Relaxed structures: P-3m1 MgBe2N2(0001) on I4/mmm Ba2ZrS4(001)

10 cells of MgBe2N2(0001) on 3 of Ba2ZrS4(001), with [1-100] along [010]; the film is strained by +1.3% and −2.5% in the plane and +0.4% along its normal. The learned potential PET-MAD placed the film on the substrate, for up to three pairs of terminations. DFT then relaxed up to 6 Å on each side of the interface, with the rest of the substrate held and the rest of the film rigid, and the same atoms of each slab alone.

The interface (18 Ba, 80 Be, 40 Mg, 80 N, 36 S and 9 Zr atoms), relaxed in r2SCAN+rVV10:
263
Lattice="4.9585 0 0 0 14.8754 0 0 0 56" pbc="T T F"
S 4.952 4.953 6.959
S 4.952 9.911 6.959
S 4.952 14.87 6.959
Ba 2.486 2.478 7.393
Ba 2.486 7.436 7.393
Ba 2.486 12.395 7.393
S 0.006 2.477 9.532
Zr 0.003 4.956 9.496
S 2.48 4.956 9.531
S 0.006 7.435 9.532
Zr 0.003 9.915 9.496
S 2.48 9.915 9.531
S 0.006 12.393 9.532
Zr 0.003 14.873 9.496
S 2.48 14.873 9.531
Ba 2.479 2.479 11.768
Ba 2.479 7.438 11.768
Ba 2.479 12.396 11.768
S 0 0 12.111
S 0 4.958 12.111
S 0 9.917 12.111
S 2.479 2.479 14.834
S 2.479 7.438 14.834
S 2.479 12.396 14.834
Ba 0 0 15.177
Ba 0 4.958 15.177
Ba 0 9.917 15.177
S 2.479 0 17.413
S 0 2.479 17.413
Zr 2.479 2.479 17.413
S 2.479 4.958 17.413
S 0 7.438 17.413
Zr 2.479 7.438 17.413
S 2.479 9.917 17.413
S 0 12.396 17.413
Zr 2.479 12.396 17.413
Ba 0 0 19.65
Ba 0 4.958 19.65
Ba 0 9.917 19.65
S 2.479 2.479 19.993
S 2.479 7.438 19.993
S 2.479 12.396 19.993
S 0 0 22.716
S 0 4.958 22.716
S 0 9.917 22.716
Ba 2.479 2.479 23.059
Ba 2.479 7.438 23.059
Ba 2.479 12.396 23.059
S 4.956 2.479 25.227
Zr 0.001 0.011 25.299
Zr 0 4.948 25.301
S 2.479 4.975 25.284
S 0.002 7.432 25.326
S 2.474 9.917 25.291
Zr 4.952 9.917 25.32
S 0.002 12.402 25.324
S 2.48 14.86 25.284
Ba 2.522 2.478 27.484
Ba 2.467 7.408 27.502
Ba 2.469 12.428 27.501
S 4.957 0.111 27.84
S 4.956 4.847 27.841
S 4.947 9.92 27.86
Be 4.838 0.964 30.246
Be 4.839 4.031 30.24
Be 4.845 9.935 30.201
Be 2.364 5.453 30.41
Be 4.817 6.945 30.386
Be 4.817 12.928 30.385
Be 2.364 14.417 30.409
Be 2.357 2.499 30.482
Be 2.357 8.479 30.46
Be 2.357 11.393 30.462
N 4.005 2.497 30.642
N 1.533 6.968 30.646
N 1.533 12.903 30.649
N 1.543 1.017 30.742
N 1.543 3.979 30.745
N 3.997 8.427 30.727
N 3.997 11.445 30.723
N 3.993 5.491 30.803
N 1.543 9.936 30.79
N 3.993 14.381 30.805
Mg 0.651 2.498 32.146
Mg 3.177 0.996 32.186
Mg 3.177 3.999 32.186
Mg 0.664 5.45 32.186
Mg 3.16 6.952 32.197
Mg 0.656 8.473 32.175
Mg 3.183 9.935 32.191
Mg 0.656 11.399 32.174
Mg 3.161 12.919 32.197
Mg 0.664 14.421 32.187
N 4.791 1.014 33.587
N 2.313 2.498 33.583
N 4.791 3.982 33.587
N 2.308 5.475 33.589
N 4.793 6.963 33.59
N 2.311 8.446 33.587
N 4.79 9.936 33.589
N 2.311 11.426 33.587
N 4.793 12.909 33.59
N 2.308 14.397 33.589
Be 1.492 1.017 34.06
Be 3.97 2.498 34.065
Be 1.492 3.979 34.06
Be 3.969 5.474 34.068
Be 1.488 6.962 34.064
Be 3.969 8.445 34.069
Be 1.494 9.936 34.062
Be 3.969 11.427 34.069
Be 1.488 12.909 34.064
Be 3.969 14.398 34.069
Be 4.785 1.01 35.367
Be 2.306 2.498 35.367
Be 4.785 3.985 35.367
Be 2.306 5.473 35.367
Be 4.785 6.96 35.367
Be 2.306 8.448 35.367
Be 4.785 9.936 35.367
Be 2.306 11.423 35.367
Be 4.785 12.911 35.367
Be 2.306 14.398 35.367
N 1.485 1.011 35.846
N 3.964 2.498 35.846
N 1.485 3.986 35.846
N 3.964 5.473 35.846
N 1.485 6.961 35.846
N 3.964 8.448 35.846
N 1.485 9.936 35.846
N 3.964 11.424 35.846
N 1.485 12.911 35.846
N 3.964 14.399 35.846
Mg 3.134 1.011 37.248
Mg 0.654 2.498 37.248
Mg 3.134 3.986 37.248
Mg 0.654 5.473 37.248
Mg 3.134 6.961 37.248
Mg 0.654 8.448 37.248
Mg 3.134 9.936 37.248
Mg 0.654 11.423 37.248
Mg 3.134 12.911 37.248
Mg 0.654 14.398 37.248
N 4.783 1.01 38.649
N 2.303 2.498 38.649
N 4.783 3.986 38.649
N 2.303 5.473 38.649
N 4.783 6.96 38.649
N 2.303 8.448 38.649
N 4.783 9.936 38.649
N 2.303 11.423 38.649
N 4.783 12.911 38.649
N 2.303 14.398 38.649
Be 1.483 1.011 39.127
Be 3.962 2.498 39.127
Be 1.483 3.986 39.127
Be 3.962 5.473 39.127
Be 1.483 6.961 39.127
Be 3.962 8.448 39.127
Be 1.483 9.936 39.127
Be 3.962 11.424 39.127
Be 1.483 12.911 39.127
Be 3.962 14.399 39.127
Be 4.785 1.01 40.439
Be 2.306 2.498 40.439
Be 4.785 3.985 40.439
Be 2.306 5.473 40.439
Be 4.785 6.96 40.439
Be 2.306 8.448 40.439
Be 4.785 9.936 40.439
Be 2.306 11.423 40.439
Be 4.785 12.911 40.439
Be 2.306 14.398 40.439
N 1.485 1.011 40.917
N 3.964 2.498 40.917
N 1.485 3.986 40.917
N 3.964 5.473 40.917
N 1.485 6.961 40.917
N 3.964 8.448 40.917
N 1.485 9.936 40.917
N 3.964 11.424 40.917
N 1.485 12.911 40.917
N 3.964 14.399 40.917
Mg 3.134 1.011 42.319
Mg 0.654 2.498 42.319
Mg 3.134 3.986 42.319
Mg 0.654 5.473 42.319
Mg 3.134 6.961 42.319
Mg 0.654 8.448 42.319
Mg 3.134 9.936 42.319
Mg 0.654 11.423 42.319
Mg 3.134 12.911 42.319
Mg 0.654 14.398 42.319
N 4.783 1.01 43.72
N 2.303 2.498 43.72
N 4.783 3.986 43.72
N 2.303 5.473 43.72
N 4.783 6.96 43.72
N 2.303 8.448 43.72
N 4.783 9.936 43.72
N 2.303 11.423 43.72
N 4.783 12.911 43.72
N 2.303 14.398 43.72
Be 1.483 1.011 44.199
Be 3.962 2.498 44.199
Be 1.483 3.986 44.199
Be 3.962 5.473 44.199
Be 1.483 6.961 44.199
Be 3.962 8.448 44.199
Be 1.483 9.936 44.199
Be 3.962 11.424 44.199
Be 1.483 12.911 44.199
Be 3.962 14.399 44.199
Be 4.778 1.011 45.497
Be 2.299 2.498 45.497
Be 4.778 3.986 45.497
Be 2.299 5.473 45.497
Be 4.778 6.961 45.497
Be 2.299 8.448 45.497
Be 4.778 9.936 45.497
Be 2.299 11.424 45.497
Be 4.778 12.911 45.497
Be 2.299 14.399 45.497
N 1.477 1.011 45.967
N 3.956 2.498 45.967
N 1.477 3.986 45.967
N 3.956 5.473 45.967
N 1.477 6.961 45.967
N 3.956 8.448 45.967
N 1.477 9.936 45.967
N 3.956 11.423 45.967
N 1.477 12.911 45.967
N 3.956 14.398 45.967
Mg 3.112 1.01 47.373
Mg 0.632 2.497 47.373
Mg 3.112 3.985 47.373
Mg 0.632 5.472 47.373
Mg 3.112 6.96 47.373
Mg 0.632 8.447 47.373
Mg 3.112 9.935 47.373
Mg 0.632 11.423 47.373
Mg 3.112 12.91 47.373
Mg 0.632 14.398 47.373
N 4.74 1.008 48.822
N 2.261 2.495 48.822
N 4.74 3.983 48.822
N 2.261 5.471 48.822
N 4.74 6.958 48.822
N 2.261 8.446 48.822
N 4.74 9.933 48.822
N 2.261 11.421 48.822
N 4.74 12.908 48.822
N 2.261 14.396 48.822
Be 1.435 1.009 49.17
Be 3.915 2.496 49.17
Be 1.435 3.984 49.17
Be 3.915 5.471 49.17
Be 1.435 6.959 49.17
Be 3.915 8.446 49.17
Be 1.435 9.934 49.17
Be 3.915 11.421 49.17
Be 1.435 12.909 49.17
Be 3.915 14.397 49.17

The strained slab of P-3m1 MgBe2N2(0001) alone (80 Be, 40 Mg and 80 N atoms), relaxed in r2SCAN+rVV10:
200
Lattice="4.9585 0 0 0 14.8754 0 0 0 32" pbc="T T F"
Be 4.829 1.011 6.598
Be 2.349 2.499 6.598
Be 4.828 3.986 6.598
Be 2.349 5.474 6.598
Be 4.829 6.961 6.598
Be 2.349 8.449 6.598
Be 4.828 9.937 6.598
Be 2.349 11.424 6.598
Be 4.828 12.912 6.598
Be 2.349 14.399 6.598
N 1.523 1.011 6.946
N 4.002 2.498 6.946
N 1.523 3.986 6.946
N 4.002 5.474 6.946
N 1.523 6.961 6.946
N 4.002 8.449 6.946
N 1.523 9.937 6.945
N 4.002 11.424 6.946
N 1.523 12.912 6.946
N 4.002 14.399 6.946
Mg 3.151 1.011 8.398
Mg 0.672 2.499 8.399
Mg 3.151 3.986 8.398
Mg 0.672 5.474 8.398
Mg 3.151 6.961 8.398
Mg 0.672 8.449 8.398
Mg 3.151 9.936 8.398
Mg 0.672 11.424 8.398
Mg 3.151 12.912 8.398
Mg 0.672 14.399 8.398
N 4.786 1.011 9.806
N 2.307 2.498 9.806
N 4.786 3.986 9.806
N 2.307 5.473 9.806
N 4.786 6.961 9.806
N 2.307 8.449 9.806
N 4.786 9.936 9.806
N 2.307 11.424 9.806
N 4.786 12.912 9.806
N 2.307 14.399 9.806
Be 1.486 1.011 10.283
Be 3.965 2.499 10.283
Be 1.486 3.986 10.283
Be 3.965 5.474 10.283
Be 1.486 6.961 10.283
Be 3.965 8.449 10.283
Be 1.486 9.936 10.283
Be 3.965 11.424 10.283
Be 1.486 12.911 10.283
Be 3.965 14.399 10.283
Be 4.78 1.011 11.584
Be 2.301 2.498 11.584
Be 4.78 3.986 11.584
Be 2.301 5.473 11.584
Be 4.78 6.961 11.584
Be 2.301 8.449 11.584
Be 4.78 9.936 11.584
Be 2.301 11.424 11.584
Be 4.78 12.911 11.584
Be 2.301 14.399 11.584
N 1.48 1.011 12.063
N 3.959 2.499 12.063
N 1.48 3.986 12.063
N 3.959 5.474 12.063
N 1.48 6.962 12.063
N 3.959 8.449 12.063
N 1.48 9.937 12.063
N 3.959 11.424 12.063
N 1.48 12.912 12.063
N 3.959 14.399 12.063
Mg 3.129 1.011 13.465
Mg 0.649 2.499 13.465
Mg 3.129 3.986 13.465
Mg 0.649 5.474 13.465
Mg 3.129 6.961 13.465
Mg 0.649 8.449 13.465
Mg 3.129 9.936 13.465
Mg 0.649 11.424 13.465
Mg 3.129 12.911 13.465
Mg 0.649 14.399 13.465
N 4.778 1.011 14.866
N 2.299 2.498 14.866
N 4.778 3.986 14.866
N 2.299 5.474 14.866
N 4.778 6.961 14.866
N 2.299 8.449 14.866
N 4.778 9.936 14.866
N 2.299 11.424 14.866
N 4.778 12.911 14.866
N 2.299 14.399 14.866
Be 1.478 1.011 15.344
Be 3.957 2.499 15.344
Be 1.478 3.986 15.344
Be 3.957 5.474 15.344
Be 1.478 6.962 15.344
Be 3.957 8.449 15.344
Be 1.478 9.937 15.344
Be 3.957 11.424 15.344
Be 1.478 12.912 15.344
Be 3.957 14.399 15.344
Be 4.78 1.011 16.656
Be 2.301 2.498 16.656
Be 4.78 3.986 16.656
Be 2.301 5.473 16.656
Be 4.78 6.961 16.656
Be 2.301 8.449 16.656
Be 4.78 9.936 16.656
Be 2.301 11.424 16.656
Be 4.78 12.911 16.656
Be 2.301 14.399 16.656
N 1.48 1.011 17.134
N 3.959 2.499 17.134
N 1.48 3.986 17.134
N 3.959 5.474 17.134
N 1.48 6.962 17.134
N 3.959 8.449 17.134
N 1.48 9.937 17.134
N 3.959 11.424 17.134
N 1.48 12.912 17.134
N 3.959 14.399 17.134
Mg 3.129 1.011 18.536
Mg 0.649 2.499 18.536
Mg 3.129 3.986 18.536
Mg 0.649 5.474 18.536
Mg 3.129 6.961 18.536
Mg 0.649 8.449 18.536
Mg 3.129 9.936 18.536
Mg 0.649 11.424 18.536
Mg 3.129 12.911 18.536
Mg 0.649 14.399 18.536
N 4.778 1.011 19.937
N 2.299 2.498 19.937
N 4.778 3.986 19.937
N 2.299 5.474 19.937
N 4.778 6.961 19.937
N 2.299 8.449 19.937
N 4.778 9.936 19.937
N 2.299 11.424 19.937
N 4.778 12.911 19.937
N 2.299 14.399 19.937
Be 1.478 1.011 20.416
Be 3.957 2.499 20.416
Be 1.478 3.986 20.416
Be 3.957 5.474 20.416
Be 1.478 6.962 20.416
Be 3.957 8.449 20.416
Be 1.478 9.937 20.416
Be 3.957 11.424 20.416
Be 1.478 12.912 20.416
Be 3.957 14.399 20.416
Be 4.773 1.011 21.715
Be 2.294 2.499 21.715
Be 4.773 3.986 21.715
Be 2.294 5.474 21.715
Be 4.773 6.962 21.715
Be 2.294 8.449 21.715
Be 4.773 9.937 21.715
Be 2.294 11.424 21.715
Be 4.773 12.912 21.715
Be 2.294 14.399 21.715
N 1.472 1.011 22.184
N 3.951 2.499 22.184
N 1.472 3.986 22.184
N 3.951 5.474 22.184
N 1.472 6.961 22.184
N 3.951 8.449 22.184
N 1.472 9.936 22.184
N 3.951 11.424 22.184
N 1.472 12.911 22.184
N 3.951 14.399 22.184
Mg 3.107 1.01 23.59
Mg 0.628 2.498 23.59
Mg 3.107 3.986 23.59
Mg 0.628 5.473 23.59
Mg 3.107 6.961 23.59
Mg 0.628 8.448 23.59
Mg 3.107 9.936 23.59
Mg 0.628 11.423 23.59
Mg 3.107 12.911 23.59
Mg 0.628 14.398 23.59
N 4.735 1.009 25.04
N 2.256 2.496 25.04
N 4.735 3.984 25.04
N 2.256 5.471 25.04
N 4.735 6.959 25.04
N 2.256 8.446 25.04
N 4.735 9.934 25.04
N 2.256 11.421 25.04
N 4.735 12.909 25.04
N 2.256 14.397 25.04
Be 1.431 1.009 25.387
Be 3.91 2.497 25.387
Be 1.431 3.984 25.387
Be 3.91 5.472 25.387
Be 1.431 6.959 25.387
Be 3.91 8.447 25.387
Be 1.431 9.934 25.387
Be 3.91 11.422 25.387
Be 1.431 12.91 25.387
Be 3.91 14.397 25.387
